Relaxed structures: In0.0625Ga0.9375As/AlAs0.25P0.75 on AlAs0.25P0.75(001)

Each layer is strained to the substrate's lattice, and an alloy is one quasirandom cell.

Bulk In0.0625Ga0.9375As, strained in its (001) plane (In0.0625Ga0.9375As), relaxed in r2SCAN+rVV10:
{"group": "Pmm2", "cell": {"a": 7.798, "b": 7.798, "c": 11.651}, "sites": [["As", "2e", 0.2503, 0, 0.6873], ["As", "2e", 0.2611, 0, 0.1951], ["As", "2f", 0.2497, 0.5, 0.1872], ["As", "2f", 0.2518, 0.5, 0.6855], ["As", "2g", 0, 0.2503, 0.4377], ["As", "2g", 0, 0.2611, 0.9298], ["As", "2h", 0.5, 0.2497, 0.9378], ["As", "2h", 0.5, 0.2518, 0.4395], ["Ga", "1a", 0, 0, 0.5625], ["Ga", "1b", 0, 0.5, 0.0617], ["Ga", "1b", 0, 0.5, 0.5625], ["Ga", "1c", 0.5, 0, 0.0633], ["Ga", "1c", 0.5, 0, 0.5624], ["Ga", "1d", 0.5, 0.5, 0.0625], ["Ga", "1d", 0.5, 0.5, 0.5625], ["Ga", "4i", 0.2518, 0.2526, 0.3147], ["Ga", "4i", 0.2526, 0.2518, 0.8104], ["In", "1a", 0, 0, 0.0625]]}

A superlattice of the two layers (24 Al, 30 As, 22 Ga, 2 In and 18 P atoms), relaxed in r2SCAN:
96
Lattice="7.798 0 0 0 7.798 0 0 0 34.0061" pbc="T T T"
Ga 3.902 0.003 0.727
Ga 3.914 3.897 0.742
Ga 7.786 3.933 0.77
In 0.002 7.762 0.751
As 1.957 3.906 2.197
As 5.842 3.907 2.221
As 2.049 -0.001 2.281
As 5.754 0 2.283
Ga 1.964 1.972 3.673
Ga 5.834 1.967 3.682
Ga 1.976 5.832 3.683
Ga 5.823 5.838 3.692
As 0.002 1.951 5.11
As 3.897 1.963 5.133
As 0.002 5.851 5.108
As 3.897 5.84 5.15
Ga 0.001 0.001 6.565
Ga 3.897 0.007 6.574
Ga 0 3.902 6.562
Ga 3.899 3.897 6.571
As 1.949 0.003 8.021
As 5.848 0.002 8.021
As 1.961 3.9 7.999
As 5.837 3.9 7.999
Ga 1.968 1.964 9.453
Ga 5.829 1.965 9.455
Ga 1.968 5.836 9.451
Ga 5.828 5.835 9.454
As 0.001 2.034 10.846
As 0.001 5.765 10.847
As 3.897 1.946 10.936
As 3.897 5.854 10.936
In 0 0.002 12.399
Ga 3.898 0.001 12.403
Ga 0.005 3.898 12.376
Ga 3.892 3.899 12.383
As 1.947 3.898 13.844
As 5.849 3.898 13.821
As 2.038 0.002 13.944
As 5.758 0.002 13.941
Ga 1.968 1.974 15.337
Ga 5.828 1.985 15.319
Ga 1.964 5.825 15.33
Ga 5.833 5.814 15.312
As 3.907 1.983 16.795
As 7.788 1.965 16.756
As 3.908 5.814 16.777
As 7.789 5.833 16.756
Al 7.752 0.001 18.184
Al 7.795 3.898 18.233
Al 3.943 7.788 18.179
Al 3.901 3.909 18.262
P 1.947 3.905 19.599
P 5.851 3.904 19.601
As 1.954 7.792 19.576
P 5.843 7.791 19.585
Al 5.81 1.947 20.938
Al 1.989 1.985 20.972
Al 1.949 5.813 20.995
Al 5.848 5.849 20.962
P 3.906 5.843 22.329
P 7.79 5.843 22.33
P 3.907 1.954 22.352
As 7.79 1.951 22.352
Al 3.905 3.912 23.702
Al 7.793 3.949 23.736
Al 0 7.745 23.728
Al 3.899 7.784 23.694
P 1.956 3.923 25.069
P 5.842 3.923 25.068
P 1.955 7.771 25.064
P 5.843 7.772 25.063
Al 1.946 1.945 26.38
Al 5.853 1.95 26.372
Al 5.847 5.845 26.454
Al 1.951 5.851 26.462
As 3.905 1.945 27.81
As 7.793 1.952 27.828
P 7.792 5.842 27.824
P 3.905 5.85 27.804
Al 3.902 3.949 29.193
Al 7.796 3.941 29.243
Al 3.938 7.745 29.202
Al 7.757 7.752 29.22
P 1.98 3.922 30.566
P 5.819 3.92 30.567
As 1.959 7.773 30.614
P 5.838 7.771 30.61
Al 2.016 2.01 31.95
Al 5.786 1.967 31.911
Al 1.972 5.784 32.017
Al 5.827 5.824 31.978
As 7.789 2.051 33.267
P 7.789 5.741 33.288
P 3.911 1.959 33.365
P 3.91 5.839 33.385
